Relaxed structures from a DFT study of these cases:
- WF6 adsorbed on a full inhibitor layer of bis(dimethylamino)dimethylsilane (bound by SiMe2(NMe2)2 → SiC4H12N* + C2H6N*; 1.1 per nm²) on bare TiN(100)
- the reaction WF6 → WF5* + F* at a full inhibitor layer of bis(dimethylamino)dimethylsilane (bound by SiMe2(NMe2)2 → SiC4H12N* + C2H6N*; 1.1 per nm²) on bare TiN(100)
- WF6 adsorbed on a full inhibitor layer of bis(dimethylamino)dimethylsilane (bound by SiMe2(NMe2)2 → SiC4H12N* + C2H6N*; 1.1 per nm²), less one molecule per cell, on bare TiN(100)
- the reaction WF6 → WF5* + F* at a full inhibitor layer of bis(dimethylamino)dimethylsilane (bound by SiMe2(NMe2)2 → SiC4H12N* + C2H6N*; 1.1 per nm²), less one molecule per cell, on bare TiN(100)

They can include metastable forms and reference structures, such as a clean host or a free molecule. Learned potentials proposed many of the starting structures, and made any amorphous part.

A slab (C12F6H36N84Si2Ti80W), relaxed in r2SCAN+rVV10 with the first 80 atoms held:
221
Lattice="13.3585 0 0 0 13.3585 0 0 0 25" pbc="T T F"
N 0 0 6
N 6.679 0 6
Ti 4.676 0.668 6
Ti 11.355 0.668 6
N 2.672 1.336 6
N 9.351 1.336 6
Ti 0.668 2.004 6
Ti 7.347 2.004 6
N 5.343 2.672 6
N 12.023 2.672 6
Ti 3.34 3.34 6
Ti 10.019 3.34 6
N 1.336 4.008 6
N 8.015 4.008 6
Ti 6.011 4.676 6
Ti 12.691 4.676 6
N 4.008 5.343 6
N 10.687 5.343 6
Ti 2.004 6.011 6
Ti 8.683 6.011 6
N 0 6.679 6
N 6.679 6.679 6
Ti 4.676 7.347 6
Ti 11.355 7.347 6
N 2.672 8.015 6
N 9.351 8.015 6
Ti 0.668 8.683 6
Ti 7.347 8.683 6
N 5.343 9.351 6
N 12.023 9.351 6
Ti 3.34 10.019 6
Ti 10.019 10.019 6
N 1.336 10.687 6
N 8.015 10.687 6
Ti 6.011 11.355 6
Ti 12.691 11.355 6
N 4.008 12.023 6
N 10.687 12.023 6
Ti 2.004 12.691 6
Ti 8.683 12.691 6
Ti 0 0 8.112
Ti 6.679 0 8.112
N 4.676 0.668 8.112
N 11.355 0.668 8.112
Ti 2.672 1.336 8.112
Ti 9.351 1.336 8.112
N 0.668 2.004 8.112
N 7.347 2.004 8.112
Ti 5.343 2.672 8.112
Ti 12.023 2.672 8.112
N 3.34 3.34 8.112
N 10.019 3.34 8.112
Ti 1.336 4.008 8.112
Ti 8.015 4.008 8.112
N 6.011 4.676 8.112
N 12.691 4.676 8.112
Ti 4.008 5.343 8.112
Ti 10.687 5.343 8.112
N 2.004 6.011 8.112
N 8.683 6.011 8.112
Ti 0 6.679 8.112
Ti 6.679 6.679 8.112
N 4.676 7.347 8.112
N 11.355 7.347 8.112
Ti 2.672 8.015 8.112
Ti 9.351 8.015 8.112
N 0.668 8.683 8.112
N 7.347 8.683 8.112
Ti 5.343 9.351 8.112
Ti 12.023 9.351 8.112
N 3.34 10.019 8.112
N 10.019 10.019 8.112
Ti 1.336 10.687 8.112
Ti 8.015 10.687 8.112
N 6.011 11.355 8.112
N 12.691 11.355 8.112
Ti 4.008 12.023 8.112
Ti 10.687 12.023 8.112
N 2.004 12.691 8.112
N 8.683 12.691 8.112
N 0.003 -0.001 10.249
Ti 4.699 0.668 10.225
Ti 11.392 0.651 10.2
N 9.366 1.341 10.233
Ti 0.672 1.986 10.228
Ti 7.337 1.988 10.219
N 5.342 2.668 10.234
N 12.026 2.675 10.234
Ti 3.342 3.351 10.239
Ti 10.03 3.365 10.231
N 1.325 3.997 10.249
N 8.012 4.014 10.227
Ti 5.983 4.668 10.214
Ti 12.68 4.707 10.221
Ti 8.718 6.033 10.223
N 6.679 6.68 10.227
Ti 11.356 7.334 10.17
Ti 4.657 7.362 10.207
N 9.347 8.02 10.232
Ti 0.662 8.658 10.219
Ti 7.314 8.699 10.215
N 5.342 9.355 10.246
N 12.024 9.352 10.244
Ti 3.378 10.011 10.216
Ti 10.022 9.996 10.226
N 1.342 10.679 10.236
N 8.018 10.686 10.229
Ti 6.009 11.349 10.226
Ti 12.699 11.376 10.212
N 4.005 12.028 10.247
N 10.682 12.019 10.236
Ti 1.976 12.699 10.207
Ti 8.664 12.698 10.223
N 6.679 13.351 10.235
N 2.684 1.333 10.252
N 4.003 5.346 10.266
N 10.69 5.352 10.252
Ti 2.016 5.979 10.313
N 0.006 6.677 10.259
N 2.665 8.013 10.252
Ti 2.599 1.342 12.24
Ti 9.369 1.365 12.214
Ti 12.031 2.652 12.218
Ti 5.392 2.761 12.249
Ti 8.032 4.016 12.203
Ti 6.674 6.664 12.198
N 4.691 7.352 12.25
Ti 12.04 9.404 12.236
Ti 1.316 10.693 12.214
Ti 8.012 10.681 12.216
Ti 3.989 11.948 12.227
Ti 10.672 12.026 12.221
N 11.349 0.667 12.343
N 0.658 1.975 12.338
N 7.365 2.008 12.345
N 3.36 3.286 12.339
N 6.043 4.683 12.344
N 12.647 4.673 12.286
N 8.672 6.023 12.339
Ti 13.351 6.695 12.324
Ti 2.687 8.098 12.316
Ti 9.274 8.056 12.251
N 0.657 8.708 12.337
N 6.012 11.359 12.333
N 2.022 12.678 12.344
Ti 6.807 13.328 12.305
N 10.022 3.326 12.404
Ti 1.323 3.974 12.353
Ti 10.635 5.256 12.358
Ti 4.01 5.355 12.448
N 1.985 5.988 12.384
N 7.336 8.686 12.36
N 3.337 10.032 12.355
N 10.017 10.03 12.371
N 12.681 11.337 12.361
N 8.713 12.688 12.377
Ti 5.359 9.333 12.599
Ti 13.354 13.333 12.565
N 4.686 0.664 12.719
N 11.349 7.406 12.882
F 0.888 4.144 14.332
F 0.396 6.516 14.335
F 2.614 7.669 14.308
Si 5.106 0.841 14.413
H 6.106 3.239 14.446
W 2.26 5.663 14.439
F 4.294 5.791 14.434
H 8.47 8.286 14.36
N 5.185 9.196 14.538
N 0.018 13.328 14.513
N 6.705 0.031 14.611
Si 10.909 7.24 14.565
N 10.467 5.497 14.704
H 6.529 7.575 14.685
H 7.863 1.799 14.773
H 12.876 1.987 14.757
H 8.366 5.808 14.776
H 3.541 10.475 14.804
H 5.96 11.411 14.798
H 0.938 11.453 14.76
H 8.75 0.277 15.003
C 5.399 2.594 14.98
H 8.9 4.13 15.006
C 9.374 8.259 14.977
H 7.695 11.581 15.03
H 4.465 3.144 15.09
H 12.442 4.815 15.065
H 9.698 9.293 15.117
C 7.808 0.802 15.203
H 11.177 3.586 15.21
C 9.131 5.181 15.228
C 6.721 12.055 15.222
C 12.812 1.038 15.299
F 2.931 4.07 15.278
C 5.89 8.201 15.317
C 0.299 12.159 15.306
H 3.497 12.471 15.28
H 2.891 0.76 15.426
C 11.432 4.633 15.409
C 4.188 9.817 15.388
C 3.788 0.135 15.519
H 12.736 8.611 15.508
H 11.753 0.858 15.56
H 12.744 11.608 15.593
H 5.188 7.533 15.829
C 12.076 7.831 15.899
H 9.027 7.89 15.948
H 3.549 9.062 15.86
H 5.828 2.496 15.984
H 6.54 8.667 16.076
H 0.003 1.182 16.24
H 4.65 10.409 16.193
H 0.831 12.418 16.233
H 7.699 0.889 16.291
H 9.091 5.298 16.319
F 2.159 6.209 16.294
H 12.731 7.063 16.305
H 6.594 12.117 16.311
H 11.386 4.791 16.493
H 4.098 0.162 16.567
H 11.485 8.265 16.71

A slab (C12F6H36N84Si2Ti80W), relaxed in r2SCAN+rVV10 with the first 80 atoms held:
221
Lattice="13.3585 0 0 0 13.3585 0 0 0 25" pbc="T T F"
N 0 0 6
N 6.679 0 6
Ti 4.676 0.668 6
Ti 11.355 0.668 6
N 2.672 1.336 6
N 9.351 1.336 6
Ti 0.668 2.004 6
Ti 7.347 2.004 6
N 5.343 2.672 6
N 12.023 2.672 6
Ti 3.34 3.34 6
Ti 10.019 3.34 6
N 1.336 4.008 6
N 8.015 4.008 6
Ti 6.011 4.676 6
Ti 12.691 4.676 6
N 4.008 5.343 6
N 10.687 5.343 6
Ti 2.004 6.011 6
Ti 8.683 6.011 6
N 0 6.679 6
N 6.679 6.679 6
Ti 4.676 7.347 6
Ti 11.355 7.347 6
N 2.672 8.015 6
N 9.351 8.015 6
Ti 0.668 8.683 6
Ti 7.347 8.683 6
N 5.343 9.351 6
N 12.023 9.351 6
Ti 3.34 10.019 6
Ti 10.019 10.019 6
N 1.336 10.687 6
N 8.015 10.687 6
Ti 6.011 11.355 6
Ti 12.691 11.355 6
N 4.008 12.023 6
N 10.687 12.023 6
Ti 2.004 12.691 6
Ti 8.683 12.691 6
Ti 0 0 8.112
Ti 6.679 0 8.112
N 4.676 0.668 8.112
N 11.355 0.668 8.112
Ti 2.672 1.336 8.112
Ti 9.351 1.336 8.112
N 0.668 2.004 8.112
N 7.347 2.004 8.112
Ti 5.343 2.672 8.112
Ti 12.023 2.672 8.112
N 3.34 3.34 8.112
N 10.019 3.34 8.112
Ti 1.336 4.008 8.112
Ti 8.015 4.008 8.112
N 6.011 4.676 8.112
N 12.691 4.676 8.112
Ti 4.008 5.343 8.112
Ti 10.687 5.343 8.112
N 2.004 6.011 8.112
N 8.683 6.011 8.112
Ti 0 6.679 8.112
Ti 6.679 6.679 8.112
N 4.676 7.347 8.112
N 11.355 7.347 8.112
Ti 2.672 8.015 8.112
Ti 9.351 8.015 8.112
N 0.668 8.683 8.112
N 7.347 8.683 8.112
Ti 5.343 9.351 8.112
Ti 12.023 9.351 8.112
N 3.34 10.019 8.112
N 10.019 10.019 8.112
Ti 1.336 10.687 8.112
Ti 8.015 10.687 8.112
N 6.011 11.355 8.112
N 12.691 11.355 8.112
Ti 4.008 12.023 8.112
Ti 10.687 12.023 8.112
N 2.004 12.691 8.112
N 8.683 12.691 8.112
Ti 4.7 0.667 10.223
Ti 11.393 0.652 10.201
N 9.367 1.34 10.233
Ti 0.67 1.984 10.228
Ti 7.339 1.985 10.216
N 5.341 2.666 10.234
N 12.026 2.675 10.236
Ti 3.331 3.345 10.235
Ti 10.031 3.365 10.231
N 8.014 4.013 10.225
Ti 5.986 4.665 10.215
Ti 12.687 4.702 10.22
N 4.008 5.347 10.248
Ti 8.716 6.033 10.221
N 0.003 6.677 10.25
N 6.677 6.679 10.225
Ti 11.354 7.333 10.181
Ti 4.658 7.37 10.205
N 9.345 8.02 10.229
Ti 0.665 8.659 10.219
Ti 7.314 8.7 10.214
N 5.341 9.356 10.247
N 12.024 9.353 10.245
Ti 3.374 10.011 10.221
Ti 10.019 9.998 10.225
N 1.342 10.679 10.237
N 8.017 10.687 10.228
Ti 6.008 11.348 10.226
Ti 12.701 11.377 10.212
N 4.004 12.028 10.248
N 10.682 12.02 10.236
Ti 1.974 12.7 10.21
Ti 8.663 12.699 10.224
N 6.678 13.351 10.236
N 0.003 -0.001 10.251
N 2.682 1.331 10.252
N 1.329 4 10.265
N 10.691 5.352 10.253
Ti 2.011 5.977 10.315
N 2.665 8.011 10.264
Ti 2.597 1.342 12.241
Ti 9.369 1.365 12.215
Ti 12.031 2.649 12.219
Ti 5.391 2.76 12.247
Ti 8.027 4.016 12.2
Ti 6.67 6.664 12.195
N 4.69 7.351 12.249
Ti 9.271 8.056 12.246
Ti 12.039 9.41 12.234
Ti 1.316 10.692 12.217
Ti 8.011 10.684 12.214
Ti 3.99 11.947 12.231
Ti 10.672 12.028 12.22
N 11.349 0.667 12.345
N 0.66 1.971 12.337
N 7.364 2.007 12.344
N 3.361 3.287 12.336
N 6.042 4.684 12.345
N 12.649 4.672 12.284
N 8.671 6.024 12.333
Ti 13.354 6.694 12.31
Ti 2.687 8.095 12.336
N 0.655 8.705 12.34
N 6.011 11.358 12.336
N 2.022 12.679 12.349
Ti 6.805 13.328 12.307
N 10.021 3.326 12.404
Ti 1.322 3.992 12.43
Ti 4.026 5.337 12.363
Ti 10.634 5.255 12.356
N 2.013 6 12.378
N 7.334 8.686 12.357
N 3.336 10.031 12.365
N 10.015 10.031 12.368
N 12.681 11.338 12.361
N 8.712 12.689 12.378
Ti 5.358 9.331 12.593
Ti 13.351 13.329 12.573
N 4.686 0.666 12.725
N 11.34 7.403 12.85
F 0.315 6.473 14.305
F 2.536 7.613 14.34
Si 5.106 0.845 14.418
F 0.786 4.048 14.4
W 2.143 5.59 14.433
F 4.164 5.762 14.367
H 8.456 8.297 14.352
H 6.152 3.218 14.463
Si 10.905 7.255 14.541
N 5.188 9.171 14.534
N 0.004 13.313 14.518
N 6.703 0.03 14.615
N 10.452 5.518 14.707
H 8.351 5.845 14.749
H 6.511 7.53 14.658
H 7.875 1.789 14.773
H 12.803 1.957 14.769
H 3.585 10.495 14.816
H 5.94 11.418 14.807
H 0.954 11.453 14.76
H 8.749 0.261 15.012
C 5.412 2.598 14.983
H 8.87 4.165 14.997
C 9.37 8.277 14.955
H 7.678 11.569 15.023
H 4.488 3.169 15.061
H 12.415 4.832 15.133
H 9.691 9.313 15.087
C 7.811 0.794 15.207
F 2.907 4.026 15.244
C 9.106 5.217 15.215
C 6.712 12.053 15.224
C 12.766 1.005 15.307
H 11.142 3.609 15.25
C 5.861 8.141 15.294
C 0.299 12.144 15.306
H 3.488 12.485 15.287
H 2.892 0.777 15.431
C 11.395 4.657 15.446
H 12.756 8.625 15.442
C 4.199 9.797 15.388
C 3.785 0.148 15.525
H 11.713 0.793 15.567
H 12.751 11.576 15.58
H 5.14 7.463 15.767
H 3.526 9.051 15.826
H 9.041 7.908 15.933
C 12.081 7.869 15.857
H 5.807 2.499 16.001
H 6.498 8.571 16.085
H 13.312 1.163 16.249
H 4.666 10.348 16.219
H 0.818 12.405 16.239
H 7.698 0.888 16.295
H 9.054 5.342 16.304
F 1.764 5.976 16.294
H 12.723 7.103 16.286
H 6.595 12.115 16.314
H 11.316 4.827 16.527
H 4.094 0.174 16.574
H 11.498 8.34 16.653

A slab (C12F6H36N84Si2Ti80W), relaxed in r2SCAN+rVV10 with the first 80 atoms held:
221
Lattice="13.3585 0 0 0 13.3585 0 0 0 25" pbc="T T F"
N 0 0 6
N 6.679 0 6
Ti 4.676 0.668 6
Ti 11.355 0.668 6
N 2.672 1.336 6
N 9.351 1.336 6
Ti 0.668 2.004 6
Ti 7.347 2.004 6
N 5.343 2.672 6
N 12.023 2.672 6
Ti 3.34 3.34 6
Ti 10.019 3.34 6
N 1.336 4.008 6
N 8.015 4.008 6
Ti 6.011 4.676 6
Ti 12.691 4.676 6
N 4.008 5.343 6
N 10.687 5.343 6
Ti 2.004 6.011 6
Ti 8.683 6.011 6
N 0 6.679 6
N 6.679 6.679 6
Ti 4.676 7.347 6
Ti 11.355 7.347 6
N 2.672 8.015 6
N 9.351 8.015 6
Ti 0.668 8.683 6
Ti 7.347 8.683 6
N 5.343 9.351 6
N 12.023 9.351 6
Ti 3.34 10.019 6
Ti 10.019 10.019 6
N 1.336 10.687 6
N 8.015 10.687 6
Ti 6.011 11.355 6
Ti 12.691 11.355 6
N 4.008 12.023 6
N 10.687 12.023 6
Ti 2.004 12.691 6
Ti 8.683 12.691 6
Ti 0 0 8.112
Ti 6.679 0 8.112
N 4.676 0.668 8.112
N 11.355 0.668 8.112
Ti 2.672 1.336 8.112
Ti 9.351 1.336 8.112
N 0.668 2.004 8.112
N 7.347 2.004 8.112
Ti 5.343 2.672 8.112
Ti 12.023 2.672 8.112
N 3.34 3.34 8.112
N 10.019 3.34 8.112
Ti 1.336 4.008 8.112
Ti 8.015 4.008 8.112
N 6.011 4.676 8.112
N 12.691 4.676 8.112
Ti 4.008 5.343 8.112
Ti 10.687 5.343 8.112
N 2.004 6.011 8.112
N 8.683 6.011 8.112
Ti 0 6.679 8.112
Ti 6.679 6.679 8.112
N 4.676 7.347 8.112
N 11.355 7.347 8.112
Ti 2.672 8.015 8.112
Ti 9.351 8.015 8.112
N 0.668 8.683 8.112
N 7.347 8.683 8.112
Ti 5.343 9.351 8.112
Ti 12.023 9.351 8.112
N 3.34 10.019 8.112
N 10.019 10.019 8.112
Ti 1.336 10.687 8.112
Ti 8.015 10.687 8.112
N 6.011 11.355 8.112
N 12.691 11.355 8.112
Ti 4.008 12.023 8.112
Ti 10.687 12.023 8.112
N 2.004 12.691 8.112
N 8.683 12.691 8.112
Ti 11.39 0.652 10.201
N 2.68 1.331 10.234
N 9.366 1.341 10.232
Ti 0.663 1.983 10.221
Ti 7.338 1.986 10.219
N 5.344 2.678 10.225
N 12.027 2.674 10.235
Ti 3.331 3.345 10.204
Ti 10.034 3.362 10.232
N 8.015 4.012 10.23
Ti 6.002 4.697 10.204
Ti 12.702 4.693 10.224
N 4.009 5.345 10.244
Ti 8.691 6.039 10.228
Ti 11.341 7.331 10.207
Ti 4.682 7.362 10.225
N 9.336 8.021 10.236
Ti 0.658 8.663 10.221
Ti 7.301 8.675 10.229
N 12.02 9.351 10.246
Ti 3.386 10.012 10.214
Ti 10.016 9.996 10.232
N 1.342 10.679 10.232
N 8.015 10.68 10.237
Ti 6.014 11.35 10.226
Ti 12.697 11.377 10.209
N 4.005 12.028 10.237
N 10.679 12.019 10.237
Ti 1.972 12.698 10.207
Ti 8.664 12.704 10.225
N 0.001 13.356 10.246
N 6.68 13.352 10.238
Ti 4.7 0.663 10.251
N 1.335 3.999 10.252
N 10.689 5.347 10.256
Ti 2.013 5.989 10.28
N 6.679 6.681 10.26
N 13.353 6.679 10.252
N 2.673 8.021 10.25
N 5.343 9.356 10.254
Ti 2.577 1.334 12.209
Ti 9.365 1.365 12.217
Ti 12.048 2.642 12.221
Ti 5.389 2.754 12.215
Ti 8.032 4.01 12.206
Ti 12.043 9.422 12.232
Ti 1.318 10.702 12.209
Ti 8.014 10.693 12.22
Ti 3.99 11.949 12.22
Ti 10.669 12.031 12.224
N 11.351 0.667 12.346
N 0.661 1.966 12.326
N 3.363 3.285 12.291
N 12.68 4.647 12.323
N 6.025 4.658 12.309
Ti 10.654 5.234 12.347
N 8.688 6.006 12.313
N 2.008 6.064 12.253
Ti 0.037 6.655 12.315
N 4.673 7.347 12.29
Ti 9.264 8.044 12.255
Ti 2.698 8.12 12.304
N 0.657 8.702 12.347
N 6.019 11.374 12.33
N 2.017 12.682 12.338
Ti 6.799 13.347 12.313
N 7.355 2.016 12.354
N 10.026 3.319 12.403
Ti 1.378 4.018 12.426
Ti 3.962 5.324 12.382
N 7.325 8.704 12.374
N 3.339 10.034 12.362
N 10.015 10.028 12.378
N 12.681 11.341 12.362
N 8.708 12.693 12.391
Ti 6.644 6.646 12.451
N 4.668 0.675 12.633
Ti 13.348 13.316 12.567
Ti 5.354 9.367 12.661
N 11.355 7.378 12.758
W 2.09 5.714 14.276
F 6.695 6.547 14.292
F 2.558 7.673 14.321
Si 4.95 0.796 14.353
F 0.214 6.433 14.361
H 8.445 7.839 14.378
H 5.506 3.342 14.544
F 1.463 3.803 14.494
F 4.02 5.269 14.451
Si 10.988 7.219 14.477
N 0.003 13.298 14.518
N 6.602 0.154 14.623
N 5.16 9.45 14.604
N 10.644 5.455 14.675
H 7.546 2.041 14.821
H 12.915 1.966 14.766
H 8.518 5.698 14.811
H 0.868 11.4 14.778
H 5.973 11.504 14.846
H 12.605 4.649 14.921
C 9.377 8.08 14.898
H 9.526 9.162 14.912
H 3.123 9.947 14.856
C 4.925 2.54 15.021
H 9.133 4.049 15.043
H 7.209 9.169 14.95
H 3.543 12.162 14.969
H 8.603 0.633 15.051
H 3.898 2.902 15.082
H 7.697 11.785 15.118
H 2.687 0.322 15.165
C 7.6 1.039 15.239
C 9.322 5.111 15.242
H 12.914 8.62 15.225
C 12.799 1.016 15.295
H 11.267 3.544 15.259
C 0.218 12.111 15.304
C 6.692 12.2 15.273
C 3.663 13.199 15.294
C 11.619 4.576 15.355
C 4 9.676 15.442
H 11.724 0.868 15.511
C 6.267 9.121 15.484
H 12.64 11.574 15.536
C 12.131 8.038 15.718
H 9.159 7.773 15.927
H 6.162 8.113 15.899
H 5.317 2.489 16.043
H 3.751 8.78 16.022
F 2.023 5.704 16.21
H 4.207 10.48 16.167
H 7.463 1.095 16.326
H 13.313 1.131 16.26
H 9.315 5.242 16.332
H 6.315 9.828 16.327
H 0.709 12.341 16.261
H 11.681 4.809 16.424
H 12.654 7.319 16.351
H 11.547 8.708 16.352
H 6.531 12.282 16.356
H 3.89 13.175 16.364

A slab (C12F6H36N84Si2Ti80W, net moment 0.8 μB), relaxed in r2SCAN+rVV10 with the first 80 atoms held:
221
Lattice="13.3585 0 0 0 13.3585 0 0 0 25" pbc="T T F"
N 0 0 6
N 6.679 0 6
Ti 4.676 0.668 6
Ti 11.355 0.668 6
N 2.672 1.336 6
N 9.351 1.336 6
Ti 0.668 2.004 6
Ti 7.347 2.004 6
N 5.343 2.672 6
N 12.023 2.672 6
Ti 3.34 3.34 6
Ti 10.019 3.34 6
N 1.336 4.008 6
N 8.015 4.008 6
Ti 6.011 4.676 6
Ti 12.691 4.676 6
N 4.008 5.343 6
N 10.687 5.343 6
Ti 2.004 6.011 6
Ti 8.683 6.011 6
N 0 6.679 6
N 6.679 6.679 6
Ti 4.676 7.347 6
Ti 11.355 7.347 6
N 2.672 8.015 6
N 9.351 8.015 6
Ti 0.668 8.683 6
Ti 7.347 8.683 6
N 5.343 9.351 6
N 12.023 9.351 6
Ti 3.34 10.019 6
Ti 10.019 10.019 6
N 1.336 10.687 6
N 8.015 10.687 6
Ti 6.011 11.355 6
Ti 12.691 11.355 6
N 4.008 12.023 6
N 10.687 12.023 6
Ti 2.004 12.691 6
Ti 8.683 12.691 6
Ti 0 0 8.112
Ti 6.679 0 8.112
N 4.676 0.668 8.112
N 11.355 0.668 8.112
Ti 2.672 1.336 8.112
Ti 9.351 1.336 8.112
N 0.668 2.004 8.112
N 7.347 2.004 8.112
Ti 5.343 2.672 8.112
Ti 12.023 2.672 8.112
N 3.34 3.34 8.112
N 10.019 3.34 8.112
Ti 1.336 4.008 8.112
Ti 8.015 4.008 8.112
N 6.011 4.676 8.112
N 12.691 4.676 8.112
Ti 4.008 5.343 8.112
Ti 10.687 5.343 8.112
N 2.004 6.011 8.112
N 8.683 6.011 8.112
Ti 0 6.679 8.112
Ti 6.679 6.679 8.112
N 4.676 7.347 8.112
N 11.355 7.347 8.112
Ti 2.672 8.015 8.112
Ti 9.351 8.015 8.112
N 0.668 8.683 8.112
N 7.347 8.683 8.112
Ti 5.343 9.351 8.112
Ti 12.023 9.351 8.112
N 3.34 10.019 8.112
N 10.019 10.019 8.112
Ti 1.336 10.687 8.112
Ti 8.015 10.687 8.112
N 6.011 11.355 8.112
N 12.691 11.355 8.112
Ti 4.008 12.023 8.112
Ti 10.687 12.023 8.112
N 2.004 12.691 8.112
N 8.683 12.691 8.112
Ti 11.389 0.65 10.201
N 2.68 1.332 10.234
N 9.366 1.341 10.232
Ti 0.664 1.984 10.223
Ti 7.338 1.986 10.219
N 5.344 2.679 10.224
N 12.026 2.673 10.235
Ti 3.332 3.345 10.204
Ti 10.033 3.363 10.232
N 1.334 3.999 10.249
N 8.016 4.012 10.229
Ti 6.004 4.697 10.205
Ti 12.7 4.693 10.22
N 4.011 5.347 10.241
Ti 8.691 6.039 10.228
Ti 11.342 7.329 10.2
Ti 4.683 7.364 10.221
N 9.338 8.021 10.237
Ti 0.659 8.663 10.218
Ti 7.302 8.675 10.228
N 12.021 9.349 10.247
Ti 3.385 10.011 10.214
Ti 10.016 9.997 10.232
N 1.342 10.678 10.232
N 8.015 10.681 10.237
Ti 6.012 11.349 10.226
Ti 12.697 11.377 10.21
N 4.004 12.027 10.238
N 10.68 12.019 10.236
Ti 1.974 12.697 10.208
Ti 8.664 12.705 10.226
N 0.001 13.357 10.246
N 6.68 13.352 10.238
Ti 4.698 0.663 10.258
N 10.689 5.347 10.256
Ti 2.01 5.989 10.308
N 6.679 6.681 10.26
N 13.352 6.679 10.251
N 2.673 8.019 10.254
N 5.344 9.356 10.254
Ti 2.579 1.334 12.211
Ti 9.366 1.366 12.217
Ti 12.047 2.641 12.221
Ti 5.386 2.75 12.217
Ti 8.026 4.011 12.205
Ti 12.042 9.42 12.232
Ti 1.317 10.7 12.209
Ti 8.013 10.694 12.219
Ti 3.99 11.949 12.221
Ti 10.669 12.031 12.223
N 11.349 0.667 12.345
N 0.659 1.966 12.328
N 3.358 3.295 12.294
N 12.682 4.648 12.324
N 6.026 4.66 12.311
Ti 10.657 5.234 12.349
N 2.018 6.048 12.281
N 8.691 6.008 12.312
Ti 0.027 6.654 12.321
N 4.675 7.347 12.292
Ti 9.264 8.045 12.255
Ti 2.694 8.113 12.318
N 0.657 8.703 12.339
N 6.018 11.374 12.329
N 2.017 12.68 12.339
Ti 6.799 13.348 12.312
N 7.356 2.015 12.353
N 10.025 3.32 12.403
Ti 1.364 4.003 12.409
Ti 3.999 5.327 12.357
N 7.327 8.706 12.374
N 3.339 10.033 12.362
N 10.015 10.03 12.376
N 12.681 11.341 12.362
N 8.708 12.693 12.391
Ti 6.649 6.649 12.453
N 4.667 0.675 12.632
Ti 13.351 13.32 12.566
Ti 5.353 9.362 12.662
N 11.355 7.384 12.761
W 2.065 5.742 14.306
F 6.7 6.547 14.293
F 2.553 7.717 14.329
Si 4.951 0.804 14.352
F 4.014 5.271 14.427
F 0.172 6.464 14.362
H 8.445 7.835 14.373
H 5.509 3.353 14.531
F 1.451 3.798 14.483
Si 10.993 7.226 14.482
N 0.004 13.302 14.518
N 6.601 0.157 14.624
N 5.163 9.453 14.604
N 10.654 5.46 14.68
H 7.549 2.042 14.821
H 12.917 1.971 14.77
H 8.528 5.703 14.821
H 0.871 11.405 14.779
H 5.97 11.507 14.845
H 12.613 4.642 14.913
C 9.375 8.08 14.894
H 7.209 9.154 14.947
H 9.521 9.162 14.907
H 3.132 9.973 14.861
C 4.931 2.551 15.011
H 9.143 4.054 15.046
H 3.54 12.178 14.981
H 8.603 0.633 15.051
H 3.905 2.915 15.076
H 7.693 11.788 15.121
H 2.684 0.34 15.163
C 7.601 1.041 15.239
C 9.333 5.116 15.248
H 12.91 8.639 15.236
C 12.795 1.018 15.294
H 11.27 3.552 15.278
C 0.215 12.113 15.302
C 6.688 12.203 15.274
C 3.66 13.216 15.298
C 11.631 4.582 15.358
C 4.008 9.696 15.445
H 11.72 0.871 15.502
C 6.269 9.119 15.484
H 12.636 11.574 15.525
C 12.118 8.065 15.727
H 9.156 7.775 15.923
H 6.154 8.114 15.904
H 5.33 2.502 16.03
H 3.75 8.806 16.03
F 2 5.752 16.226
H 4.227 10.501 16.166
H 7.464 1.097 16.326
H 13.304 1.13 16.263
H 9.328 5.244 16.338
H 11.527 8.744 16.346
H 6.326 9.83 16.321
H 0.698 12.342 16.263
H 11.707 4.826 16.425
H 12.632 7.353 16.375
H 6.525 12.286 16.356
H 3.885 13.202 16.369
